Relaxed structures: Pm-3m KTaO3(110) on R3c BiAlO3(11-20)

2 cells of KTaO3(110) on 1 of BiAlO3(11-20), with [1-10] along [1-10-1]; the film is strained by −4.0% and −5.0% in the plane and +4.1% along its normal. The learned potential PET-MAD placed the film on the substrate, for up to three pairs of terminations. DFT then relaxed up to 6 Å on each side of the interface, with the rest of the substrate held and the rest of the film rigid, and the same atoms of each slab alone.

The interface (14 Al, 14 Bi, 14 K, 84 O and 14 Ta atoms), relaxed in r2SCAN+rVV10:
140
Lattice="5.3878 0 0 0.0728 7.5934 0 0 0 53.76" pbc="T T F"
O 4.176 2.322 7.264
O 4.414 5.783 7.428
Bi 5.238 3.905 8.162
Bi 5.234 0.099 8.339
O 3.051 0.223 8.328
Al 3.12 2.039 8.727
Al 3.126 5.962 8.766
O 3.176 4.07 8.872
O 4.565 1.868 9.806
O 1.669 6.189 9.784
O 1.837 2.037 9.982
O 4.433 6.305 9.991
O 0.485 4.061 10.993
Al 0.309 2.127 11.202
Al 0.368 5.93 11.207
Bi 2.72 0.138 11.295
Bi 2.724 3.9 11.291
O 0.496 0.266 11.539
O 1.932 5.84 12.414
O 4.388 2.368 12.526
O 1.702 2.361 12.611
O 4.619 5.865 12.721
O 3.153 0.262 13.696
Bi 0.063 0.044 13.91
Al 3.023 2.116 13.91
Bi 0.099 3.841 13.91
Al 3.06 5.913 13.91
O 3.189 4.058 14.124
O 4.582 2.068 15.098
O 1.712 6.168 15.183
O 4.406 6.168 15.312
O 1.888 2.068 15.397
O 0.495 4.058 16.371
Bi 2.757 0.044 16.585
Al 0.329 2.116 16.585
Bi 2.793 3.841 16.585
Al 0.366 5.913 16.585
O 0.459 0.262 16.799
O 1.925 5.865 17.774
O 4.37 2.372 17.858
O 1.676 2.372 17.988
O 4.619 5.865 18.072
O 3.153 0.262 19.047
Bi 0.063 0.044 19.261
Al 3.023 2.116 19.261
Bi 0.099 3.841 19.261
Al 3.06 5.913 19.261
O 3.189 4.058 19.475
O 4.592 2.074 20.461
O 1.719 6.174 20.537
O 1.886 2.062 20.734
O 4.424 6.169 20.663
O 0.527 4.056 21.778
Al 0.369 2.104 21.92
Al 0.395 5.917 21.92
Bi 2.768 0.046 21.95
Bi 2.802 3.831 22
O 0.471 0.252 22.164
O 1.961 5.876 23.127
O 1.748 2.329 23.301
O 4.474 2.301 23.265
O 4.669 5.868 23.417
O 3.173 0.25 24.398
Bi 0.009 0.102 24.535
Bi 0.042 3.897 24.527
Al 2.99 2.13 24.684
O 3.233 4.05 24.68
Al 3.042 5.914 24.676
O 4.468 2.061 25.897
O 1.724 6.04 25.944
O 1.763 2.074 26.035
O 4.435 6.1 25.978
O 0.312 4.048 27.257
K 3.06 0.253 27.449
Ta 0.434 2.138 27.422
K 3.088 4.05 27.381
Ta 0.449 5.945 27.415
O 0.32 0.253 27.573
O 1.72 2.232 28.889
O 4.418 2.22 28.886
O 1.772 5.87 28.861
O 4.468 5.877 28.898
K 0.373 0.251 30.317
O 3.025 0.254 30.293
Ta 3.104 2.16 30.314
Ta 3.137 5.939 30.312
K 0.409 4.05 30.351
O 3.065 4.05 30.463
O 1.735 2.128 31.812
O 4.439 2.126 31.796
O 1.766 5.974 31.805
O 4.471 5.971 31.798
Ta 0.396 2.152 33.197
Ta 0.433 5.949 33.197
K 3.071 0.253 33.274
K 3.108 4.05 33.274
O 0.374 0.253 33.423
O 0.411 4.05 33.423
O 1.744 2.15 34.797
O 4.437 2.152 34.799
O 1.78 5.947 34.797
O 4.474 5.949 34.799
Ta 3.09 2.152 36.128
Ta 3.127 5.949 36.128
K 0.377 0.253 36.204
K 0.414 4.05 36.204
O 3.068 0.253 36.353
O 3.105 4.05 36.353
O 1.744 2.152 37.729
O 4.438 2.15 37.727
O 1.78 5.949 37.729
O 4.474 5.947 37.727
K 3.071 0.253 39.134
Ta 0.396 2.152 39.058
K 3.108 4.05 39.134
Ta 0.433 5.949 39.058
O 0.374 0.253 39.283
O 0.411 4.05 39.283
O 1.744 2.15 40.657
O 4.437 2.152 40.66
O 1.78 5.947 40.657
O 4.474 5.949 40.66
K 0.373 0.251 42.058
O 2.953 0.254 42.12
Ta 3.146 2.152 42.058
K 0.41 4.048 42.058
O 2.989 4.051 42.12
Ta 3.182 5.949 42.058
O 4.403 2.144 43.518
O 4.44 5.941 43.518
O 1.754 2.155 43.622
O 1.791 5.952 43.622
Ta 0.473 2.155 44.905
Ta 0.51 5.952 44.905
O 5.361 0.254 45.145
O 5.397 4.05 45.145
K 3.016 0.221 46.387
K 3.052 4.017 46.387
O 1.384 2.135 46.515
O 1.42 5.932 46.515

The strained slab of Pm-3m KTaO3(110) alone (14 K, 42 O and 14 Ta atoms), relaxed in r2SCAN+rVV10:
70
Lattice="5.3878 0 0 0.0728 7.5934 0 0 0 34.56" pbc="T T F"
K 3.258 4.023 6.697
O 1.7 2.201 7.409
O 1.749 5.872 7.414
O 5.304 4.055 8.497
K 3.054 0.242 8.58
O 0.197 0.252 8.636
Ta 0.558 2.215 8.816
Ta 0.602 5.887 8.816
O 4.405 2.117 10.237
O 4.452 5.98 10.245
O 1.708 2.236 10.255
O 1.75 5.87 10.257
K 0.396 0.253 11.678
O 2.962 0.256 11.688
Ta 3.175 2.159 11.668
K 0.434 4.052 11.741
Ta 3.213 5.943 11.669
O 3.073 4.052 11.814
O 1.75 2.146 13.179
O 4.46 2.125 13.15
O 1.786 5.959 13.179
O 4.496 5.976 13.153
K 3.108 0.255 14.638
Ta 0.433 2.154 14.562
K 3.144 4.052 14.638
Ta 0.47 5.951 14.562
O 0.411 0.255 14.787
O 0.448 4.052 14.787
O 1.781 2.152 16.161
O 4.474 2.154 16.164
O 1.817 5.949 16.161
O 4.511 5.951 16.164
Ta 3.127 2.154 17.492
Ta 3.164 5.951 17.492
K 0.414 0.255 17.568
K 0.451 4.052 17.568
O 3.105 0.255 17.717
O 3.141 4.052 17.717
O 1.78 2.154 19.094
O 4.474 2.152 19.091
O 4.511 5.949 19.091
O 1.817 5.951 19.094
Ta 0.433 2.154 20.422
Ta 0.47 5.951 20.422
K 3.108 0.255 20.498
K 3.144 4.052 20.498
O 0.411 0.255 20.648
O 0.448 4.052 20.648
O 1.781 2.152 22.021
O 4.474 2.154 22.024
O 1.817 5.949 22.021
O 4.511 5.951 22.024
K 0.41 0.253 23.422
Ta 3.182 2.154 23.422
K 0.446 4.05 23.422
Ta 3.219 5.951 23.422
O 2.99 0.256 23.484
O 3.026 4.053 23.484
O 4.44 2.146 24.882
O 4.477 5.943 24.882
O 1.791 2.157 24.986
O 1.827 5.954 24.986
Ta 0.51 2.157 26.27
Ta 0.547 5.954 26.27
O 0.01 0.256 26.509
O 0.046 4.052 26.509
K 3.053 0.223 27.751
K 3.089 4.019 27.751
O 1.421 2.137 27.88
O 1.457 5.934 27.88

The interface (14 Al, 14 Bi, 14 K, 84 O and 14 Ta atoms), relaxed in r2SCAN+rVV10:
140
Lattice="5.3878 0 0 0.0728 7.5934 0 0 0 53.76" pbc="T T F"
O 2.088 2.393 7.258
O 1.519 5.845 7.438
Bi 0.89 3.89 8.047
O 3.318 0.109 8.113
Bi 0.171 0.002 8.496
Al 3.016 1.836 8.643
Al 2.897 6.042 8.693
O 2.832 4.226 8.959
O 4.528 1.928 9.637
O 4.516 6.167 9.76
O 1.822 1.906 10.011
O 1.698 6.447 9.966
O 0.555 4.067 10.955
Al 0.255 2.152 11.127
Al 0.34 5.932 11.211
Bi 2.764 3.925 11.259
Bi 2.682 0.223 11.396
O 0.401 0.295 11.562
O 4.4 2.397 12.503
O 1.914 5.855 12.45
O 1.726 2.326 12.602
O 4.619 5.865 12.729
O 3.153 0.262 13.704
Bi 0.063 0.044 13.918
Al 3.023 2.116 13.918
Bi 0.099 3.841 13.918
Al 3.06 5.913 13.918
O 3.189 4.058 14.132
O 4.582 2.068 15.107
O 1.712 6.168 15.191
O 4.406 6.168 15.32
O 1.888 2.068 15.405
O 0.495 4.058 16.38
Bi 2.757 0.044 16.594
Al 0.329 2.116 16.594
Bi 2.793 3.841 16.594
Al 0.366 5.913 16.594
O 0.459 0.262 16.808
O 1.925 5.865 17.782
O 4.37 2.372 17.867
O 1.676 2.372 17.996
O 4.619 5.865 18.081
O 3.153 0.262 19.055
Bi 0.063 0.044 19.269
Al 3.023 2.116 19.269
Bi 0.099 3.841 19.269
Al 3.06 5.913 19.269
O 3.189 4.058 19.483
O 4.59 2.071 20.468
O 1.72 6.178 20.546
O 1.887 2.062 20.745
O 4.421 6.17 20.67
O 0.522 4.056 21.785
Al 0.366 2.105 21.929
Al 0.391 5.917 21.929
Bi 2.766 0.047 21.961
Bi 2.799 3.833 22.013
O 0.468 0.253 22.171
O 1.954 5.877 23.135
O 1.742 2.329 23.308
O 4.47 2.3 23.272
O 4.664 5.873 23.424
O 3.167 0.252 24.408
Bi 0.003 0.102 24.544
Bi 5.422 3.894 24.54
Al 2.982 2.131 24.694
O 3.224 4.051 24.681
Al 3.036 5.914 24.683
O 4.463 2.07 25.903
O 1.756 2.081 26.042
O 1.718 6.036 25.952
O 4.43 6.093 25.985
O 0.308 4.048 27.277
Ta 0.429 2.138 27.433
K 3.083 4.05 27.391
Ta 0.443 5.946 27.423
K 3.054 0.254 27.452
O 0.311 0.253 27.569
O 1.715 2.225 28.898
O 4.413 2.214 28.894
O 1.766 5.878 28.87
O 4.463 5.884 28.906
K 0.368 0.251 30.326
O 3.022 0.254 30.31
Ta 3.098 2.16 30.325
Ta 3.131 5.94 30.321
K 0.404 4.051 30.356
O 3.062 4.051 30.462
O 1.73 2.131 31.82
O 4.434 2.129 31.805
O 1.762 5.971 31.813
O 4.466 5.969 31.808
Ta 0.391 2.151 33.207
Ta 0.427 5.948 33.207
K 3.068 0.254 33.283
K 3.104 4.05 33.283
O 0.377 0.253 33.432
O 0.413 4.05 33.432
O 1.738 2.151 34.809
O 4.432 2.153 34.806
O 1.774 5.948 34.809
O 4.468 5.95 34.806
Ta 3.085 2.151 36.137
Ta 3.121 5.948 36.137
K 0.374 0.254 36.213
K 0.41 4.05 36.213
O 3.071 0.253 36.362
O 3.107 4.05 36.362
O 1.738 2.153 37.736
O 4.432 2.151 37.739
O 1.774 5.95 37.736
O 4.468 5.948 37.739
K 3.068 0.254 39.143
Ta 0.391 2.151 39.067
K 3.104 4.05 39.143
Ta 0.427 5.948 39.067
O 0.377 0.253 39.293
O 0.413 4.05 39.293
O 1.738 2.151 40.669
O 4.432 2.153 40.666
O 1.774 5.948 40.669
O 4.468 5.95 40.666
K 0.378 0.255 42.067
O 3.186 0.253 42.129
Ta 3.03 2.151 42.068
O 3.222 4.049 42.129
K 0.414 4.052 42.067
Ta 3.066 5.948 42.068
O 1.772 2.159 43.528
O 1.808 5.956 43.528
O 4.421 2.148 43.632
O 4.458 5.945 43.632
Ta 0.314 2.148 44.915
Ta 0.351 5.945 44.915
O 0.778 0.253 45.155
O 0.814 4.05 45.155
K 3.123 0.286 46.396
K 3.159 4.082 46.396
O 4.792 2.168 46.525
O 4.828 5.965 46.525

The interface (14 Al, 14 Bi, 14 K, 84 O and 14 Ta atoms), relaxed in r2SCAN+rVV10:
140
Lattice="5.3878 0 0 0.0728 7.5934 0 0 0 53.76" pbc="T T F"
O 4.513 5.861 7.343
O 1.227 2.212 7.498
Bi 5.332 0.047 8.245
O 3.182 0.384 8.215
Al 2.711 2.104 8.537
Bi 0.197 3.829 8.463
O 3.005 3.985 8.558
Al 3.206 5.832 8.584
O 4.566 2.132 9.578
O 1.723 6.189 9.623
O 4.385 6.183 9.941
O 1.884 2.035 10.124
O 0.515 4.073 10.891
Bi 2.764 0.033 11.137
Al 0.294 2.102 11.128
Al 0.363 5.932 11.139
Bi 2.787 3.825 11.208
O 0.445 0.254 11.387
O 1.926 5.852 12.318
O 4.35 2.374 12.407
O 1.647 2.416 12.605
O 4.619 5.865 12.643
O 3.153 0.262 13.618
Bi 0.063 0.044 13.832
Al 3.023 2.116 13.832
Bi 0.099 3.841 13.832
Al 3.06 5.913 13.832
O 3.189 4.058 14.046
O 4.582 2.068 15.021
O 1.712 6.168 15.105
O 4.406 6.168 15.235
O 1.888 2.068 15.319
O 0.495 4.058 16.294
Bi 2.757 0.044 16.508
Al 0.329 2.116 16.508
Bi 2.793 3.841 16.508
Al 0.366 5.913 16.508
O 0.459 0.262 16.722
O 1.925 5.865 17.696
O 4.37 2.372 17.781
O 1.676 2.372 17.91
O 4.619 5.865 17.995
O 3.153 0.262 18.969
Bi 0.063 0.044 19.183
Al 3.023 2.116 19.183
Bi 0.099 3.841 19.183
Al 3.06 5.913 19.183
O 3.189 4.058 19.397
O 4.592 2.072 20.382
O 1.718 6.178 20.458
O 4.424 6.168 20.584
O 1.885 2.06 20.658
O 0.519 4.056 21.7
Al 0.367 2.104 21.843
Al 0.394 5.917 21.842
Bi 2.768 0.046 21.873
Bi 2.797 3.832 21.923
O 0.472 0.253 22.084
O 1.957 5.876 23.049
O 1.745 2.328 23.223
O 4.468 2.301 23.186
O 4.665 5.868 23.338
O 3.169 0.251 24.318
Bi 0.005 0.102 24.458
Bi 0.038 3.896 24.451
Al 2.984 2.13 24.608
O 3.228 4.051 24.6
Al 3.037 5.915 24.598
O 4.464 2.062 25.818
O 1.718 6.039 25.866
O 4.43 6.098 25.9
O 1.757 2.075 25.957
O 0.307 4.048 27.181
Ta 0.429 2.138 27.345
K 3.082 4.05 27.304
Ta 0.443 5.945 27.337
K 3.054 0.253 27.37
O 0.313 0.253 27.494
O 1.714 2.231 28.811
O 4.413 2.219 28.808
O 1.766 5.871 28.783
O 4.463 5.878 28.82
K 0.367 0.251 30.24
O 3.02 0.253 30.216
Ta 3.099 2.16 30.237
Ta 3.131 5.939 30.235
K 0.404 4.05 30.272
O 3.06 4.05 30.383
O 1.729 2.128 31.733
O 4.433 2.126 31.717
O 1.761 5.973 31.727
O 4.465 5.97 31.72
Ta 0.391 2.152 33.12
Ta 0.427 5.949 33.12
K 3.066 0.253 33.196
K 3.102 4.05 33.196
O 0.369 0.253 33.345
O 0.405 4.05 33.345
O 1.738 2.15 34.719
O 4.432 2.152 34.722
O 1.775 5.947 34.719
O 4.468 5.948 34.722
Ta 3.085 2.152 36.05
Ta 3.121 5.949 36.05
K 0.372 0.253 36.126
K 0.408 4.05 36.126
O 3.063 0.253 36.275
O 3.099 4.05 36.275
O 4.432 2.15 37.649
O 4.469 5.947 37.649
O 1.738 2.152 37.652
O 1.774 5.948 37.652
Ta 0.391 2.152 38.98
Ta 0.427 5.949 38.98
K 3.066 0.253 39.056
K 3.102 4.05 39.056
O 0.369 0.253 39.206
O 0.405 4.05 39.206
O 1.738 2.15 40.579
O 4.432 2.152 40.582
O 1.775 5.947 40.579
O 4.468 5.948 40.582
K 0.368 0.251 41.98
O 2.947 0.254 42.042
Ta 3.14 2.152 41.98
K 0.404 4.048 41.98
O 2.984 4.05 42.042
Ta 3.176 5.948 41.98
O 4.398 2.144 43.441
O 4.434 5.941 43.441
O 1.749 2.155 43.544
O 1.785 5.952 43.544
Ta 0.468 2.155 44.828
Ta 0.504 5.952 44.828
O 5.356 0.253 45.068
O 5.392 4.05 45.068
K 3.011 0.221 46.309
K 3.047 4.017 46.309
O 1.378 2.135 46.438
O 1.415 5.931 46.438
